Relaxed surfaces of Hf3Si2 (P4/mbm)

Miller indices refer to the conventional cell with roughly a = 7.0 Å, c = 3.7 Å. A slab's termination, or an adsorbate's site, needn't be the most stable one. Unless it was free, the lattice is the bulk crystal's, which may come from another functional.

A (211) slab (60 Hf and 40 Si atoms), relaxed in r2SCAN:
100
Lattice="10.1277 0 0 -4.8405 14.889 0 0 0 26.8949" pbc="T T F"
Hf 1.588 0.51 7.742
Si -1.661 7.255 8.308
Si -2.971 10.972 8.339
Si 0.97 14.709 8.287
Si 4.537 3.546 8.361
Hf 1.035 6.867 8.453
Hf 3.661 14.304 8.456
Hf -1.057 4.634 8.743
Hf -1.333 13.23 8.73
Si -0.531 1.905 8.78
Hf 6.159 5.801 8.756
Si 2.06 9.377 8.817
Hf 1.616 12.07 8.758
Hf 1.783 3.364 8.879
Si 3.4 5.564 8.94
Hf 4.408 10.79 8.858
Si -4.103 13.057 8.861
Hf 6.828 2.309 9.177
Hf -0.665 9.763 9.178
Hf 3.892 1.272 9.708
Hf 6.681 8.759 9.858
Hf 3.711 7.735 10.531
Hf 1.049 0.275 10.647
Si 8.445 0.714 10.782
Si 7.246 4.419 10.796
Si 0.96 8.174 10.771
Si -0.251 11.862 10.798
Hf -1.332 6.725 11.038
Hf 1.296 14.179 11.026
Hf 4.479 4.159 11.135
Hf 1.565 5.453 11.078
Hf -3.03 11.636 11.115
Hf 4.188 12.887 11.065
Si 6.022 6.493 11.348
Si 2.176 2.74 11.402
Si 4.819 10.189 11.373
Si -1.459 13.935 11.357
Hf -0.588 3.147 11.456
Hf 2.048 10.594 11.453
Hf 6.641 2.165 12.311
Hf -0.871 9.605 12.287
Hf 3.721 1.14 13.04
Hf 6.348 8.586 13.04
Si 0.956 1.537 13.144
Si -0.272 5.269 13.143
Si 3.591 8.976 13.113
Si 2.36 12.715 13.139
Hf 8.775 0.108 13.399
Hf 4.189 6.301 13.447
Hf 1.285 7.561 13.38
Hf -3.295 13.745 13.447
Hf 7.092 5.04 13.515
Hf -0.398 12.493 13.496
Si 4.787 3.625 13.782
Si -1.478 7.332 13.752
Si -2.706 11.064 13.751
Si 1.177 14.775 13.756
Hf 2.03 4.015 13.855
Hf 4.657 11.461 13.855
Hf -0.879 2.997 14.608
Hf 1.737 10.436 14.583
Hf 6.33 2.008 15.442
Hf -1.162 9.455 15.438
Si 3.558 2.412 15.522
Si 2.356 6.108 15.547
Si 6.202 9.861 15.493
Si 4.996 13.555 15.538
Hf 1.28 0.965 15.779
Hf 6.812 7.149 15.817
Hf 3.899 8.442 15.76
Hf -0.651 14.603 15.83
Hf -0.418 5.876 15.857
Hf 2.241 13.312 15.869
Si 8.629 0.739 16.097
Si 7.417 4.427 16.124
Si 1.132 8.183 16.099
Si -0.068 11.887 16.113
Hf -2.799 12.326 16.248
Hf 4.667 4.866 16.364
Hf 1.696 3.842 17.037
Hf 4.486 11.329 17.187
Hf 9.043 2.838 17.717
Hf 1.549 10.293 17.718
Hf 3.969 1.811 18.037
Si 4.978 7.037 17.955
Hf 6.594 9.237 18.016
Si -2.488 14.434 18.034
Hf 6.761 0.532 18.137
Si 6.318 3.224 18.078
Hf 2.219 6.8 18.139
Si -1.219 10.696 18.114
Hf -0.694 7.967 18.152
Hf 4.87 14.26 18.165
Hf 7.343 5.734 18.442
Hf -0.124 13.186 18.439
Si 3.841 9.056 18.534
Si 1.221 1.63 18.556
Si -0.089 5.346 18.587
Si 2.567 12.781 18.608
Hf -3.338 12.091 19.153

A (211) slab (30 Hf and 20 Si atoms), relaxed in r2SCAN with the first 17 atoms held:
50
Lattice="7.9 0 0 -3.3891 9.5438 0 0 0 26.1173" pbc="T T F"
Hf 3.664 5.509 11.48
Hf 5.585 3.11 12.258
Si 6.125 0.375 12.362
Si -0.367 7.518 12.376
Hf 4.845 8.22 12.624
Hf 0.561 1.839 12.67
Hf 0.788 5.001 12.716
Si 2.897 3.303 12.978
Si -1.9 5.704 12.964
Hf 3.436 0.568 13.082
Hf 1.969 7.713 13.859
Hf 3.891 5.313 14.637
Si 4.43 2.578 14.741
Si 1.328 0.178 14.755
Hf 6.539 0.88 15.003
Hf -1.134 4.042 15.049
Hf -0.906 7.205 15.095
Si -1.761 5.546 7.523
Si 3.059 3.069 7.581
Hf -2.309 8.216 7.677
Hf 0.377 3.837 7.978
Hf 0.504 7.021 7.98
Si 2.888 8.344 8.05
Hf 4.177 0.549 8.078
Si 1.542 1.317 8.162
Hf 3.434 5.647 8.394
Hf 5.31 3.366 9.077
Hf 7.278 0.905 9.757
Si 1.311 5.34 10.013
Si 4.388 7.713 9.999
Hf -1.377 6.036 10.256
Hf -1.139 9.179 10.294
Hf 2.462 2.809 10.353
Si 4.591 1.133 10.602
Si -0.238 3.499 10.572
Hf 1.738 7.932 10.688
Si 1.224 5.507 15.34
Si 4.299 7.886 15.336
Hf 1.732 2.784 15.467
Hf 3.62 0.443 16.408
Hf 2.181 7.558 16.956
Si -0.345 2.364 17.258
Hf 4.901 3.136 17.255
Si 2.738 4.819 17.331
Hf 5.135 6.224 17.38
Hf -2.651 9.358 17.392
Hf 0.016 5.017 17.667
Si 5.977 0.59 17.77
Si -0.494 7.692 17.834
Hf 2.137 2.361 18.375

A (100) slab (24 Hf and 16 Si atoms), relaxed in r2SCAN:
40
Lattice="3.6588 0 0 0 14.0032 0 0 0 29.0032" pbc="T T F"
Hf 1.829 0.017 7.638
Si 1.829 4.247 8.419
Si 1.829 11.389 8.351
Hf 0 2.296 8.73
Hf 0 9.489 8.847
Hf 0 5.739 9.716
Hf 0 12.8 9.81
Si 1.829 7.897 10.055
Si 1.829 0.861 10.15
Hf 1.829 3.481 11.039
Hf 1.829 10.509 11.021
Si 1.829 6.135 11.806
Si 1.829 13.141 11.902
Hf 0 1.217 12.226
Hf 0 8.211 12.165
Hf 0 4.718 13.262
Hf 0 11.729 13.319
Si 1.829 9.636 13.623
Si 1.829 2.624 13.654
Hf 1.829 7.007 14.456
Hf 1.829 13.998 14.547
Si 1.829 4.377 15.349
Si 1.829 11.369 15.38
Hf 0 2.284 15.742
Hf 0 9.276 15.684
Hf 0 5.784 16.778
Hf 0 12.794 16.839
Si 1.829 7.864 17.101
Si 1.829 0.866 17.197
Hf 1.829 3.521 17.965
Hf 1.829 10.496 17.982
Si 1.829 6.14 18.853
Si 1.829 13.108 18.948
Hf 0 8.204 19.193
Hf 0 1.263 19.288
Hf 0 11.516 20.156
Hf 0 4.706 20.273
Si 1.829 2.755 20.584
Si 1.829 9.616 20.653
Hf 1.829 6.985 21.365

A (201) slab (30 Hf and 20 Si atoms), relaxed in r2SCAN:
50
Lattice="7.0016 0 0 0 10.1277 0 0 0 26.3679" pbc="T T F"
Si 4.419 4.561 7.453
Si 6.084 9.625 7.453
Hf 4.789 1.794 7.883
Hf 5.714 6.857 7.883
Hf 6.969 4.05 8.211
Hf 3.533 9.113 8.211
Hf 1.181 1.07 8.574
Si 2.621 3.386 8.598
Hf 2.32 6.134 8.574
Si 0.88 8.449 8.598
Si 6.151 2.193 10.067
Si 4.352 7.256 10.067
Hf 4.69 4.466 10.274
Hf 5.812 9.53 10.274
Hf 3.492 1.539 10.628
Hf 0.009 6.603 10.628
Hf 1.244 3.717 11.037
Hf 2.257 8.781 11.037
Si 0.872 0.966 11.288
Si 2.628 6.03 11.288
Si 6.139 4.789 12.553
Si 4.364 9.853 12.553
Hf 5.791 2.023 12.813
Hf 4.711 7.087 12.813
Hf 3.501 4.189 13.184
Hf 0 9.253 13.184
Hf 2.291 1.291 13.555
Hf 1.21 6.355 13.555
Si 0.863 3.589 13.815
Si 2.638 8.652 13.815
Si 4.373 2.348 15.08
Si 6.129 7.412 15.08
Hf 5.758 4.66 15.331
Hf 4.744 9.724 15.331
Hf 6.993 1.775 15.74
Hf 3.51 6.839 15.74
Hf 2.312 3.911 16.094
Hf 1.189 8.975 16.094
Si 2.65 1.121 16.301
Si 0.851 6.185 16.301
Hf 4.682 2.244 17.793
Si 4.381 4.992 17.77
Hf 5.82 7.308 17.793
Si 6.122 10.056 17.77
Hf 0.032 4.328 18.157
Hf 3.469 9.392 18.157
Hf 1.288 1.52 18.485
Hf 2.213 6.584 18.485
Si 2.583 3.817 18.915
Si 0.918 8.88 18.915

A (110) slab (18 Hf and 12 Si atoms), relaxed in r2SCAN with the first 12 atoms held:
30
Lattice="3.6588 0 0 0 9.9018 0 0 0 29.3616" pbc="T T F"
Si 1.829 7.426 11.96
Hf 0 2.475 12.451
Hf 1.829 0 13.212
Hf 1.829 4.951 13.212
Hf 0 7.426 13.973
Si 1.829 2.475 14.464
Hf 0 0.761 15.687
Hf 0 4.19 15.687
Si 1.829 6.203 15.687
Si 1.829 8.65 15.687
Si 1.829 2.475 16.911
Hf 0 7.426 17.402
Hf 0 7.426 7.633
Hf 1.829 4.975 8.276
Hf 1.829 9.878 8.276
Hf 0 2.475 9.09
Si 1.829 7.426 9.525
Si 1.829 1.241 10.715
Si 1.829 3.71 10.715
Hf 0 5.708 10.721
Hf 0 9.145 10.721
Hf 1.829 0.004 18.138
Hf 1.829 4.947 18.138
Hf 0 2.475 18.965
Si 1.829 7.426 19.379
Si 1.829 1.259 20.613
Si 1.829 3.692 20.613
Hf 0 5.698 20.657
Hf 0 9.155 20.657
Si 1.829 7.426 21.732

A (310) slab (30 Hf and 20 Si atoms), relaxed in r2SCAN:
50
Lattice="3.6588 0 0 0 22.1411 0 0 0 24.9763" pbc="T T F"
Si 1.829 19.838 7.584
Hf 0 12.996 7.752
Hf 0 9.176 7.914
Si 1.829 7.2 8.016
Hf 1.829 15.477 8.04
Si 1.829 1.643 8.063
Hf 1.829 4.418 8.163
Hf 0 21.684 8.364
Hf 0 18.112 8.502
Si 1.829 11.069 8.583
Si 1.829 13.296 9.717
Hf 0 6.296 9.838
Hf 0 2.652 9.914
Si 1.829 0.573 10.24
Hf 1.829 8.867 10.285
Si 1.829 17.13 10.257
Hf 1.829 19.922 10.307
Hf 0 15.075 10.604
Hf 0 11.425 10.681
Si 1.829 4.433 10.847
Si 1.829 6.636 11.93
Hf 0 21.812 12.048
Hf 0 18.125 12.136
Hf 1.829 2.214 12.488
Si 1.829 10.524 12.504
Hf 1.829 13.285 12.488
Si 1.829 16.045 12.472
Hf 0 8.444 12.841
Hf 0 4.757 12.928
Si 1.829 19.933 13.046
Si 1.829 22.136 14.13
Hf 0 15.144 14.296
Hf 0 11.494 14.373
Si 1.829 3.855 14.736
Hf 1.829 6.648 14.67
Si 1.829 9.439 14.72
Hf 1.829 17.703 14.692
Hf 0 1.777 15.062
Hf 0 20.274 15.138
Si 1.829 13.274 15.259
Si 1.829 15.5 16.393
Hf 0 8.457 16.474
Hf 0 4.886 16.612
Hf 1.829 0.01 16.813
Si 1.829 2.786 16.913
Hf 1.829 11.092 16.936
Si 1.829 19.37 16.96
Hf 0 17.393 17.062
Hf 0 13.573 17.224
Si 1.829 6.732 17.393

A (210) slab (24 Hf and 16 Si atoms), relaxed in r2SCAN with the first 16 atoms held:
40
Lattice="3.6588 0 0 0 15.6561 0 0 0 27.0436" pbc="T T F"
Hf 0 6.323 11.234
Si 1.829 4.31 11.853
Si 1.829 8.233 11.871
Hf 1.829 1.566 12.258
Si 1.829 10.554 12.645
Si 1.829 14.477 12.663
Hf 0 12.464 13.281
Hf 0 3.673 13.762
Hf 1.829 6.262 13.823
Hf 0 8.851 13.884
Hf 0 0.061 14.366
Si 1.829 1.971 15.002
Si 1.829 13.704 14.984
Hf 1.829 10.959 15.389
Si 1.829 4.292 15.776
Si 1.829 8.215 15.794
Hf 0 0.627 7.64
Hf 1.829 3.136 7.584
Hf 0 5.62 7.741
Hf 0 12.493 8.311
Si 1.829 10.572 8.697
Si 1.829 14.48 8.696
Hf 1.829 7.783 9.09
Si 1.829 1.191 9.526
Si 1.829 5.074 9.546
Hf 0 3.074 10.137
Hf 0 9.938 10.623
Hf 1.829 12.537 10.701
Hf 0 15.13 10.734
Hf 0 6.195 16.422
Hf 1.829 0.01 16.892
Hf 0 13.069 16.949
Hf 0 2.595 17.036
Hf 0 9.46 17.54
Si 1.829 7.44 18.109
Si 1.829 11.384 18.131
Hf 1.829 4.68 18.419
Si 1.829 13.706 18.93
Si 1.829 1.916 18.96
Hf 0 15.606 19.32

A (111) slab (48 Hf and 32 Si atoms), relaxed in r2SCAN:
80
Lattice="9.9018 0 0 0 12.3123 0 0 0 26.7699" pbc="T T F"
Si 6.276 7.555 7.549
Si 8.576 7.555 7.549
Si 7.426 0.372 8.141
Hf 2.475 3.786 8.146
Hf 7.426 9.928 8.113
Si 2.475 6.464 8.202
Hf 4.956 5.501 8.959
Hf 9.896 5.501 8.959
Hf 0.718 8.493 8.987
Hf 4.233 8.493 8.987
Hf 4.984 11.689 9.01
Hf 9.869 11.689 9.01
Hf 5.676 2.337 9.059
Hf 9.176 2.337 9.059
Si 2.475 10.615 9.474
Si 7.426 4.403 9.602
Hf 2.475 1.043 10.02
Hf 7.426 7.148 10.088
Si 1.238 3.49 10.475
Si 3.713 3.49 10.475
Si 6.187 9.636 10.471
Si 8.666 9.636 10.471
Hf 2.475 5.939 10.927
Hf 7.426 12.117 10.916
Si 2.475 8.657 11.144
Si 7.426 2.506 11.172
Hf 0.005 1.458 11.91
Hf 4.946 1.458 11.91
Hf 5.73 4.557 11.916
Hf 9.123 4.557 11.916
Hf 4.953 7.628 11.933
Hf 9.9 7.628 11.933
Hf 0.782 10.714 11.881
Hf 4.169 10.714 11.881
Si 2.475 0.471 12.647
Si 7.426 6.616 12.7
Hf 2.475 3.161 12.952
Hf 7.426 9.318 12.959
Si 1.244 5.623 13.392
Si 3.707 5.623 13.392
Si 6.195 11.774 13.378
Si 8.658 11.774 13.378
Hf 7.426 1.923 13.818
Hf 2.475 8.078 13.811
Si 7.426 4.613 14.123
Si 2.475 10.781 14.07
Hf 0.002 9.769 14.837
Hf 4.949 9.769 14.837
Hf 0.779 0.527 14.854
Hf 4.172 0.527 14.854
Hf 4.955 3.626 14.86
Hf 9.897 3.626 14.86
Hf 5.733 6.682 14.889
Hf 9.12 6.682 14.889
Si 2.475 2.578 15.598
Si 7.426 8.739 15.626
Hf 7.426 11.458 15.843
Hf 2.475 5.279 15.854
Si 6.189 1.594 16.295
Si 8.664 1.594 16.295
Si 1.236 7.76 16.299
Si 3.715 7.76 16.299
Hf 2.475 10.248 16.682
Hf 7.426 4.041 16.75
Si 2.475 0.681 17.168
Si 7.426 6.781 17.296
Hf 0.726 2.747 17.711
Hf 4.225 2.747 17.711
Hf 0.033 5.707 17.76
Hf 4.918 5.707 17.76
Hf 5.669 8.904 17.783
Hf 9.184 8.904 17.783
Hf 0.005 11.895 17.811
Hf 4.945 11.895 17.811
Hf 7.426 1.298 18.624
Si 2.475 4.712 18.629
Si 7.426 10.933 18.568
Hf 2.475 7.468 18.657
Si 1.326 9.841 19.22
Si 3.625 9.841 19.22

A (221) slab (36 Hf and 24 Si atoms), relaxed in r2SCAN with the first 25 atoms held:
60
Lattice="9.9018 0 0 4.9509 8.8351 0 0 0 26.6832" pbc="T T F"
Si 2.475 1.07 10.982
Si 7.426 5.503 10.958
Hf 5.712 7.704 10.97
Hf 9.141 7.704 10.97
Hf 7.426 2.86 11.601
Si 6.203 0.384 11.995
Si 8.65 0.384 11.995
Hf 4.951 4.802 11.995
Hf 9.902 4.802 11.995
Hf 12.377 6.743 12.39
Hf 4.19 1.899 13.021
Hf 10.663 1.899 13.021
Si 2.475 4.1 13.032
Si 7.426 8.534 13.009
Hf 7.426 5.89 13.651
Si 6.203 3.414 14.046
Si 8.65 3.414 14.046
Hf 4.951 7.832 14.046
Hf 9.902 7.832 14.046
Hf 7.426 0.939 14.441
Si 2.475 2.729 15.059
Hf 4.19 4.93 15.071
Hf 10.663 4.93 15.071
Si 12.377 7.13 15.083
Hf 2.475 0.086 15.701
Hf 12.377 5.606 7.685
Si 3.665 3.126 7.875
Si 11.187 3.126 7.875
Hf 4.852 7.753 8.031
Hf 10.001 7.753 8.031
Hf 2.475 0.682 8.414
Si 7.426 6.802 8.675
Si 7.426 2.508 8.82
Hf 5.651 4.674 8.939
Hf 9.202 4.674 8.939
Hf 12.377 8.648 9.616
Hf 4.97 1.7 9.805
Hf 9.883 1.7 9.805
Si 3.714 6.191 9.979
Si 11.139 6.191 9.979
Hf 2.475 3.722 10.368
Hf 4.938 2.04 16.079
Hf 9.915 2.04 16.079
Si 6.19 6.424 16.097
Si 8.663 6.424 16.097
Hf 7.426 3.963 16.485
Si 7.426 1.335 17.056
Hf 10.638 7.993 17.144
Hf 14.116 7.993 17.144
Si 12.377 5.78 17.263
Hf 2.475 3.1 17.67
Hf 4.974 4.996 18.128
Hf 9.879 4.996 18.128
Si 1.276 0.665 18.179
Si 3.675 0.665 18.179
Hf 7.426 6.981 18.409
Hf 5.778 2.175 18.978
Hf 9.075 2.175 18.978
Si 7.426 0.088 19.074
Si 7.426 4.373 19.262

A (301) slab (36 Hf and 24 Si atoms), relaxed in r2SCAN with the first 23 atoms held:
60
Lattice="7.0016 0 0 0 13.0194 0 0 0 26.7676" pbc="T T F"
Hf 3.501 5.829 11.435
Hf 1.212 8.023 11.397
Hf 5.789 3.635 11.474
Si 4.366 1.327 11.69
Si 0.865 5.364 12.165
Hf 0 0.862 12.419
Hf 2.288 3.056 12.381
Hf 4.713 11.687 12.457
Si 6.137 9.379 12.674
Si 2.636 0.396 13.148
Hf 5.789 6.719 13.441
Hf 3.501 8.914 13.403
Hf 1.212 11.108 13.365
Si 4.366 4.412 13.657
Si 0.865 8.448 14.132
Hf 2.288 6.141 14.348
Hf 4.713 1.752 14.425
Hf 0 3.946 14.387
Si 6.137 12.464 14.641
Si 2.636 3.481 15.116
Hf 1.212 1.173 15.332
Hf 5.789 9.804 15.409
Hf 3.501 11.998 15.371
Si 4.425 8.168 7.73
Hf 5.695 10.531 7.734
Hf 3.462 12.701 7.703
Si 0.837 12.153 8.119
Hf 6.965 7.805 8.547
Hf 2.332 9.931 8.513
Si 6.091 3.218 8.69
Hf 4.765 5.53 8.674
Si 2.613 7.233 9.071
Hf 5.817 0.513 9.502
Hf 3.541 2.729 9.457
Hf 1.192 4.947 9.484
Si 4.327 11.295 9.788
Si 0.861 2.322 10.138
Hf 2.261 12.995 10.404
Hf 4.688 8.611 10.505
Hf 6.995 10.772 10.464
Si 6.148 6.334 10.725
Si 2.617 10.332 11.203
Si 4.381 7.495 15.615
Si 0.861 11.495 16.075
Hf 0.009 7.038 16.299
Hf 2.312 9.213 16.3
Hf 4.743 4.845 16.422
Si 6.124 2.5 16.685
Si 2.653 6.544 17.061
Hf 3.473 1.972 17.294
Hf 1.141 4.268 17.251
Hf 5.818 12.88 17.32
Si 4.394 10.582 17.713
Si 0.937 1.6 18.122
Hf 2.258 12.295 18.131
Hf 4.751 7.881 18.283
Hf 0.05 10.064 18.269
Si 6.247 5.678 18.603
Hf 1.18 7.429 19.026
Si 2.604 9.651 19.096
